Relaxed crystal structures

AlGeSb (P-3m1), relaxed in r2SCAN+rVV10:
{"group": "P-3m1", "cell": {"a": 4.247, "c": 10.55}, "sites": [["Al", "2c", 0, 0, 0.1223], ["Ge", "2d", "1/3", "2/3", 0.466], ["Sb", "2d", "1/3", "2/3", 0.2157]]}

GaSiSb (P-3m1), relaxed in r2SCAN+rVV10:
{"group": "P-3m1", "cell": {"a": 4.145, "c": 10.275}, "sites": [["Ga", "2c", 0, 0, 0.1183], ["Si", "2d", "1/3", "2/3", 0.4676], ["Sb", "2d", "1/3", "2/3", 0.2166]]}

InSiSb (P-3m1), relaxed in r2SCAN+rVV10:
{"group": "P-3m1", "cell": {"a": 4.317, "c": 10.918}, "sites": [["In", "2c", 0, 0, 0.1268], ["Si", "2d", "1/3", "2/3", 0.4724], ["Sb", "2d", "1/3", "2/3", 0.2371]]}

GaSnSb (P-3m1), relaxed in r2SCAN+rVV10:
{"group": "P-3m1", "cell": {"a": 4.44, "c": 10.838}, "sites": [["Ga", "2c", 0, 0, 0.1133], ["Sn", "2d", "1/3", "2/3", 0.453], ["Sb", "2d", "1/3", "2/3", 0.1934]]}

InGeSb (P-3m1), relaxed in r2SCAN+rVV10:
{"group": "P-3m1", "cell": {"a": 4.404, "c": 10.987}, "sites": [["In", "2c", 0, 0, 0.1265], ["Ge", "2d", "1/3", "2/3", 0.4706], ["Sb", "2d", "1/3", "2/3", 0.2309]]}

Ga2GeSiSb2 (P3m1), relaxed in r2SCAN+rVV10:
{"group": "P3m1", "cell": {"a": 4.18, "c": 10.323}, "sites": [["Ga", "1a", 0, 0, 0.118], ["Ga", "1a", 0, 0, 0.882], ["Si", "1b", "1/3", "2/3", 0.4638], ["Ge", "1c", "2/3", "1/3", 0.5309], ["Sb", "1b", "1/3", "2/3", 0.2143], ["Sb", "1c", "2/3", "1/3", 0.7868]]}
